Relaxed point defects in Mg2InSbN4 (Pmn21)

Each is one defect in a periodic cell, named by the atoms that it adds and removes. Nearby atoms may have rearranged, and its site needn't be the most stable one. Unless it was free, the lattice is the bulk crystal's, which may come from another functional.

Ni in place of one Mg atom (In8Mg15N32NiSb8, charge -2, atomic moments summing to 1.9 μB), relaxed in HSE06:
64
Lattice="6.8313 5.9434 -5.4865 6.8313 -5.9434 -5.4865 -6.8313 5.9434 -5.4865" pbc="T T T"
Mg 5.116 4.953 -13.718
N 3.416 3.864 -13.158
N 5.026 6.935 -13.073
N 6.833 4.032 -12.991
Ni 1.735 0.995 -10.963
Mg 5.137 0.989 -10.982
Mg 8.536 0.991 -10.979
Mg 11.958 0.981 -10.985
In 3.416 3.964 -10.984
Sb 6.834 3.997 -10.994
Mg 1.698 6.939 -10.979
Mg 5.126 6.944 -10.974
N 0.002 2.051 -10.437
N 6.836 2.087 -10.42
N -0.001 8.04 -10.421
N 3.44 1.929 -10.256
N 10.249 1.92 -10.252
N 1.607 4.953 -10.33
N 5.221 4.963 -10.331
N 3.408 7.877 -10.256
In 0.005 1.98 -8.255
Sb 3.415 1.954 -8.258
Sb 10.248 1.956 -8.258
Sb 3.41 7.902 -8.261
Mg 1.708 -0.978 -8.242
Mg 5.118 -0.993 -8.229
Mg 8.542 -0.993 -8.235
In 6.828 1.99 -8.242
Mg -1.712 4.948 -8.232
Mg 1.708 4.949 -8.232
Mg 5.11 4.952 -8.239
In -0.001 7.94 -8.241
N 3.407 -2.077 -7.677
N -3.419 3.863 -7.671
N 3.412 3.859 -7.67
N 1.808 0.993 -7.578
N 5.022 0.99 -7.582
N 8.635 0.991 -7.59
N -1.802 6.932 -7.587
N 1.801 6.933 -7.591
N 5.016 6.932 -7.592
N 6.832 -1.921 -7.506
N -0.002 4.015 -7.507
N 6.819 4.025 -7.511
In 3.415 -1.987 -5.494
Sb 6.834 -1.97 -5.513
Mg 1.7 0.99 -5.486
Mg 5.127 0.989 -5.48
In 3.406 3.944 -5.489
In -3.426 3.975 -5.496
Sb -0.005 3.984 -5.51
Sb 6.822 4.006 -5.519
N 0.001 2.08 -4.918
N -5.24 4.999 -4.866
N 1.612 -0.985 -4.828
N 5.227 -0.999 -4.841
N -1.611 4.956 -4.839
N 1.605 4.953 -4.845
N 5.207 4.95 -4.841
N 3.408 1.909 -4.744
Mg 1.706 -0.988 -2.724
In 0.003 1.98 -2.732
Sb 3.408 1.95 -2.746
N 1.801 0.987 -2.045

Ni in place of one Mg atom (In8Mg15N32NiSb8, charge -1, atomic moments summing to 1.3 μB), loosely relaxed in HSE06:
64
Lattice="6.8313 5.9434 -5.4865 6.8313 -5.9434 -5.4865 -6.8313 5.9434 -5.4865" pbc="T T T"
Mg 5.107 4.958 -13.714
N 3.405 3.871 -13.153
N 5.015 6.944 -13.072
N 6.824 4.036 -12.986
Ni 1.73 0.984 -10.961
Mg 5.122 0.999 -10.975
Mg 8.528 0.999 -10.975
Mg 11.957 0.987 -10.98
In 3.407 3.971 -10.983
Sb 6.824 4 -10.993
Mg 1.688 6.945 -10.977
Mg 5.118 6.952 -10.971
N 0.014 2.051 -10.433
N 6.826 2.092 -10.415
N -0.012 8.04 -10.415
N 3.42 1.942 -10.252
N 1.599 4.958 -10.328
N 5.214 4.967 -10.33
N 10.244 1.927 -10.246
N 3.397 7.881 -10.248
In -0.005 1.988 -8.252
Sb 3.407 1.966 -8.256
Sb 10.238 1.968 -8.254
Sb 3.403 7.913 -8.257
Mg 1.697 -0.972 -8.241
Mg 5.112 -0.989 -8.226
Mg 8.531 -0.987 -8.232
In 6.818 1.999 -8.241
Mg -1.721 4.953 -8.23
Mg 1.698 4.957 -8.228
Mg 5.102 4.958 -8.235
In -0.012 7.948 -8.237
N 3.397 -2.068 -7.674
N -3.429 3.873 -7.666
N 3.401 3.868 -7.664
N 1.8 1.002 -7.579
N 5.013 0.998 -7.584
N 8.626 1 -7.59
N -1.811 6.94 -7.583
N 1.794 6.945 -7.589
N 5.008 6.941 -7.589
N 6.824 -1.917 -7.5
N -0.011 4.02 -7.502
N 6.811 4.029 -7.506
In 3.406 -1.983 -5.494
Sb 6.83 -1.968 -5.511
Mg 1.69 0.998 -5.486
Mg 5.117 0.992 -5.478
In 3.395 3.945 -5.486
In -3.434 3.973 -5.495
Sb -0.015 3.986 -5.508
Sb 6.805 4.003 -5.518
N -0.007 2.085 -4.911
N -5.254 4.998 -4.869
N 1.602 -0.983 -4.828
N 5.22 -1 -4.841
N -1.622 4.96 -4.839
N 1.594 4.957 -4.845
N 5.194 4.952 -4.84
N 3.398 1.913 -4.738
Mg 1.696 -0.981 -2.722
In -0.005 1.988 -2.729
Sb 3.403 1.961 -2.745
N 1.798 0.997 -2.037

Ni in place of one Mg atom (In8Mg15N32NiSb8, charge +3, atomic moments summing to 1.1 μB), loosely relaxed in HSE06:
64
Lattice="6.8313 5.9434 -5.4865 6.8313 -5.9434 -5.4865 -6.8313 5.9434 -5.4865" pbc="T T T"
Mg 5.121 4.955 -13.714
N 3.418 3.87 -13.146
N 5.022 6.946 -13.085
N 6.839 4.041 -12.994
Ni 1.689 0.984 -11.022
Mg 5.132 0.951 -10.997
Mg 8.534 0.994 -10.97
Mg 11.956 0.953 -10.992
In 3.411 3.99 -10.999
Sb 6.831 3.991 -11.003
Mg 5.124 6.941 -10.962
Mg 1.712 6.967 -10.979
N 0.193 2.036 -10.412
N 6.792 2.087 -10.407
N 0.022 8.067 -10.408
N 3.234 1.873 -10.277
N 10.282 1.935 -10.254
N 5.207 4.936 -10.335
N 1.633 4.972 -10.327
N 3.409 7.898 -10.247
Sb 10.25 1.978 -8.255
Sb 3.413 7.923 -8.251
Mg 1.714 -0.971 -8.217
Mg 5.119 -0.994 -8.229
Mg 8.556 -0.982 -8.246
Sb 3.369 1.95 -8.214
In 0.01 1.98 -8.178
In 6.823 2.011 -8.239
Mg -1.698 4.941 -8.225
Mg 1.711 4.958 -8.212
Mg 5.107 4.951 -8.231
Sb -3.387 7.917 -8.231
In 0.007 7.958 -8.231
N 3.409 -2.062 -7.673
N -3.412 3.876 -7.664
N 3.409 3.851 -7.673
N 5.009 1.005 -7.619
N 8.633 1.011 -7.608
N -1.79 6.934 -7.591
N 5.023 6.948 -7.592
N 1.806 6.952 -7.593
N 6.847 -1.919 -7.51
N 1.791 0.984 -7.548
N 0.006 4.012 -7.498
N 6.827 4.041 -7.516
In 3.417 -1.982 -5.502
Sb 6.889 -1.936 -5.535
Mg 1.697 0.982 -5.458
Mg 5.14 0.993 -5.471
In 3.41 3.929 -5.485
In -3.391 3.969 -5.503
Sb 0.011 3.98 -5.505
Sb 6.814 4.012 -5.536
N 0.003 2.075 -4.908
N 1.62 4.95 -4.858
N -5.223 5.085 -4.913
N 1.609 -1.003 -4.828
N 5.258 -1.037 -4.85
N -1.6 4.947 -4.843
N 5.211 4.947 -4.85
N 3.408 1.894 -4.726
In -0.018 2.005 -2.755
Mg 1.718 -1.006 -2.724
N 1.816 1.015 -1.984
